Relaxed surfaces of Hg2Pd6B (Fm-3m)

Miller indices refer to the conventional cell with roughly a = 8.2 Å. A slab's termination, or an adsorbate's site, needn't be the most stable one. Unless it was free, the lattice is the bulk crystal's, which may come from another functional.

A (111) slab (3 B, 6 Hg and 18 Pd atoms), relaxed in r2SCAN:
27
Lattice="5.7914 0 0 -2.8957 5.0155 0 0 0 26.1406" pbc="T T F"
Hg 0 0 7.049
Pd 2.896 0.019 7.204
Pd 1.465 2.498 7.204
Pd 4.327 2.498 7.204
B 0 3.344 8.376
Hg 2.896 1.672 9.547
Pd 0 1.632 9.555
Pd -1.482 4.199 9.555
Pd 1.482 4.199 9.555
Pd 1.42 0.82 11.874
Pd 4.371 0.82 11.874
Hg 0 3.344 11.888
Pd 2.896 3.376 11.874
B 2.896 1.672 13.07
Hg 0 0 14.252
Pd -1.42 2.524 14.267
Pd 1.42 2.524 14.267
Pd 0 4.984 14.267
Pd 0 1.712 16.585
Hg 2.896 1.672 16.594
Pd -1.413 4.16 16.585
Pd 1.413 4.16 16.585
B 0 0 17.765
Pd 1.465 0.846 18.937
Pd 4.327 0.846 18.937
Pd 2.896 3.324 18.937
Hg 0 3.344 19.092

A (100) slab (3 B, 6 Hg and 18 Pd atoms), relaxed in r2SCAN with the first 9 atoms held:
27
Lattice="5.7914 0 0 0 5.7914 0 0 0 24.5516" pbc="T T F"
Pd 2.896 2.896 11.235
Pd 0 0 11.303
Hg 2.896 0 11.269
Hg 0 2.896 11.269
Pd 1.424 1.424 13.316
Pd 4.367 1.424 13.316
B 2.896 2.896 13.316
Pd 1.424 4.367 13.316
Pd 4.367 4.367 13.316
Hg 2.896 0 7.127
Hg 0 2.896 7.127
Pd 0 0 7.189
Pd 2.896 2.896 7.292
B 0 0 9.229
Pd 1.471 1.471 9.216
Pd 4.32 1.471 9.216
Pd 1.471 4.32 9.216
Pd 4.32 4.32 9.216
Pd 0 0 15.302
Hg 2.896 0 15.386
Hg 0 2.896 15.386
Pd 2.896 2.896 15.404
B 0 0 17.403
Pd 1.447 1.447 17.378
Pd 4.344 1.447 17.378
Pd 1.447 4.344 17.378
Pd 4.344 4.344 17.378

A (331) slab (6 B, 12 Hg and 36 Pd atoms), relaxed in r2SCAN:
54
Lattice="5.7914 0 0 2.8957 12.622 0 0 0 26.5398" pbc="T T F"
Pd 1.498 1.069 7.391
Pd 4.293 1.069 7.391
Hg 2.896 3.451 8.037
Pd 5.791 3.354 8.221
B 5.791 1.334 8.736
Hg 5.791 11.805 8.959
Pd 1.426 5.645 9.093
Pd 4.366 5.645 9.093
Pd 2.896 11.922 9.083
Hg 5.791 8.01 9.796
Pd 2.896 7.986 9.954
Pd 1.499 1.681 10.112
Pd 4.292 1.681 10.112
B 2.896 6.002 10.49
Pd 4.34 10.25 10.83
Pd 7.243 10.25 10.83
Pd 2.896 3.966 10.972
Hg 5.791 3.995 10.988
Pd 2.896 0.013 11.861
Pd 4.382 6.334 11.898
Pd 7.201 6.334 11.898
Hg 2.896 12.598 11.865
B 5.791 10.608 12.289
Pd 1.479 2.325 12.825
Pd 4.313 2.325 12.825
Hg 2.896 8.632 12.768
Pd 5.791 8.597 12.776
Pd 4.313 10.961 13.715
Pd 7.27 10.961 13.715
Hg 2.896 4.654 13.772
Pd 5.791 4.69 13.764
B 5.791 2.678 14.251
Pd 4.382 6.952 14.642
Pd 7.201 6.952 14.642
Hg 2.896 0.688 14.675
Pd 5.791 0.651 14.678
Pd 2.896 9.32 15.568
Hg 5.791 9.291 15.552
Pd 1.452 3.036 15.71
Pd 4.34 3.036 15.71
B 2.896 7.284 16.049
Pd 4.292 11.606 16.428
Pd 7.291 11.606 16.428
Pd 2.896 5.3 16.586
Hg 5.791 5.276 16.744
Pd 4.366 7.641 17.447
Pd 7.217 7.641 17.447
Pd 2.896 1.365 17.457
Hg 5.791 1.481 17.581
B 5.791 11.952 17.803
Pd 5.791 9.932 18.319
Hg 2.896 9.835 18.503
Pd 4.293 12.217 19.149
Pd 7.29 12.217 19.149

A (110) slab (4 B, 8 Hg and 24 Pd atoms), relaxed in r2SCAN:
36
Lattice="5.7914 0 0 0 8.1903 0 0 0 25.9105" pbc="T T F"
Pd 1.496 0 7.365
Pd 4.296 0 7.365
Hg 2.896 2.171 8.497
Hg 2.896 6.019 8.497
Pd 0 2.075 8.649
Pd 0 6.115 8.649
B 0 0 8.739
Pd 1.44 4.095 9.99
Pd 4.352 4.095 9.99
Pd 1.499 0 10.16
Pd 4.292 0 10.16
Pd 2.896 2.024 11.508
Hg 0 2.06 11.513
B 2.896 4.095 11.487
Hg 0 6.13 11.513
Pd 2.896 6.167 11.508
Pd 1.476 0 12.954
Pd 4.315 0 12.954
Pd 1.42 4.095 12.957
Pd 4.372 4.095 12.957
B 0 0 14.424
Hg 2.896 2.035 14.398
Pd 0 2.072 14.403
Pd 0 6.119 14.403
Hg 2.896 6.155 14.398
Pd 1.397 4.095 15.751
Pd 4.395 4.095 15.751
Pd 1.456 0 15.921
Pd 4.335 0 15.921
B 2.896 4.095 17.171
Pd 2.896 2.02 17.261
Pd 2.896 6.17 17.261
Hg 0 1.924 17.414
Hg 0 6.266 17.414
Pd 1.4 4.095 18.545
Pd 4.391 4.095 18.545
